Relaxed surfaces of RbGa4Co14Fe12 (P3m1)

Miller indices refer to the conventional cell with roughly a = 4.0 Å, c = 29.5 Å. A slab's termination, or an adsorbate's site, needn't be the most stable one. Unless it was free, the lattice is the bulk crystal's, which may come from another functional.

A (0001) slab (14 Co, 12 Fe, 4 Ga and 1 Rb atoms, net moment 60 μB), relaxed in r2SCAN with the first 22 atoms held:
31
Lattice="4.022 0 0 -2.011 3.4832 0 0 0 42.6987" pbc="T T F"
Fe 0 0 12.914
Co 0 2.322 13.74
Fe 2.011 1.161 14.553
Co 0 0 15.377
Fe 0 2.322 16.187
Co 2.011 1.161 17.009
Fe 0 0 17.825
Co 0 2.322 18.643
Fe 2.011 1.161 19.459
Co 0 0 20.28
Fe 0 2.322 21.096
Co 2.011 1.161 21.914
Fe 0 0 22.734
Co 0 2.322 23.549
Fe 2.011 1.161 24.37
Co 0 0 25.184
Fe 0 2.322 26.003
Co 2.011 1.161 26.826
Fe 0 0 27.643
Co 0 2.322 28.414
Fe 2.011 1.161 29.314
Co 0 0 30.04
Ga 0 0 7.929
Co 0 2.322 8.816
Ga 2.011 1.161 9.636
Co 0 0 10.519
Fe 0 2.322 11.24
Co 2.011 1.161 12.147
Ga 0 2.322 30.878
Ga 2.011 1.161 32
Rb 0 2.322 34.601
